Relaxed structures: SrPt3P

In SrPt3P, one Pt atom in 18 (12-fold site) was replaced by Al or Pd. All runs used one cell of 30 atoms, in which the atoms and the lattice relaxed.

Al substituting for Pt (12-fold site) in SrPt3P (C2/m), 1 in 18, relaxed in r2SCAN:
{"group": "C2/m", "cell": {"a": 13.526, "b": 8.204, "c": 10.027, "beta": 93.48}, "sites": [["Al", "2c", 0, 0, 0.5], ["P", "4i", 0.0066, 0, 0.2474], ["P", "4i", 0.1572, 0.5, 0.402], ["P", "4i", 0.1734, 0.5, 0.9252], ["Pt", "2d", 0, 0.5, 0.5], ["Pt", "4e", 0.25, 0.25, 0], ["Pt", "4i", 0.0363, 0.5, 0.7856], ["Pt", "4i", 0.1326, 0, 0.8822], ["Pt", "4i", 0.1651, 0, 0.1668], ["Pt", "4i", 0.1659, 0.5, 0.1676], ["Pt", "4i", 0.199, 0, 0.4632], ["Pt", "8j", 0.0706, 0.2394, 0.3488], ["Sr", "4g", 0, 0.2523, 0], ["Sr", "8j", 0.1763, 0.255, 0.6749]]}

Al substituting for Pt (12-fold site) in SrPt3P (C2/m), 1 in 18, relaxed in PBEsol:
{"group": "C2/m", "cell": {"a": 13.473, "b": 8.111, "c": 9.919, "beta": 92.78}, "sites": [["Al", "2c", 0, 0, 0.5], ["P", "4i", 0.0046, 0, 0.2461], ["P", "4i", 0.1597, 0.5, 0.4058], ["P", "4i", 0.1722, 0.5, 0.9244], ["Pt", "2d", 0, 0.5, 0.5], ["Pt", "4e", 0.25, 0.25, 0], ["Pt", "4i", 0.0359, 0.5, 0.7842], ["Pt", "4i", 0.134, 0, 0.8843], ["Pt", "4i", 0.165, 0.5, 0.1673], ["Pt", "4i", 0.1657, 0, 0.1678], ["Pt", "4i", 0.1969, 0, 0.4596], ["Pt", "8j", 0.0739, 0.2424, 0.3429], ["Sr", "4g", 0, 0.2523, 0], ["Sr", "8j", 0.1746, 0.254, 0.6737]]}

Pd substituting for Pt (12-fold site) in SrPt3P (C2/m), 1 in 18, relaxed in r2SCAN:
{"group": "C2/m", "cell": {"a": 13.617, "b": 8.241, "c": 9.912, "beta": 94.62}, "sites": [["P", "4i", 0.0117, 0, 0.2592], ["P", "4i", 0.1573, 0.5, 0.4081], ["P", "4i", 0.1741, 0.5, 0.9256], ["Pd", "2c", 0, 0, 0.5], ["Pt", "2d", 0, 0.5, 0.5], ["Pt", "4e", 0.25, 0.25, 0], ["Pt", "4i", 0.0365, 0.5, 0.7878], ["Pt", "4i", 0.1278, 0, 0.8765], ["Pt", "4i", 0.1679, 0.5, 0.1635], ["Pt", "4i", 0.1692, 0, 0.1627], ["Pt", "4i", 0.2047, 0, 0.4516], ["Pt", "8j", 0.0889, 0.2496, 0.3226], ["Sr", "4g", 0, 0.2484, 0], ["Sr", "8j", 0.1639, 0.2493, 0.6643]]}

Pd substituting for Pt (12-fold site) in SrPt3P (C2/m), 1 in 18, relaxed in PBEsol:
{"group": "C2/m", "cell": {"a": 13.528, "b": 8.165, "c": 9.82, "beta": 94.17}, "sites": [["P", "4i", 0.0093, 0, 0.2578], ["P", "4i", 0.1592, 0.5, 0.4095], ["P", "4i", 0.1732, 0.5, 0.9244], ["Pd", "2c", 0, 0, 0.5], ["Pt", "2d", 0, 0.5, 0.5], ["Pt", "4e", 0.25, 0.25, 0], ["Pt", "4i", 0.0354, 0.5, 0.7861], ["Pt", "4i", 0.13, 0, 0.8789], ["Pt", "4i", 0.1674, 0.5, 0.1651], ["Pt", "4i", 0.1679, 0, 0.1641], ["Pt", "4i", 0.2027, 0, 0.4505], ["Pt", "8j", 0.086, 0.2497, 0.3272], ["Sr", "4g", 0, 0.2489, 0], ["Sr", "8j", 0.1654, 0.2496, 0.6654]]}
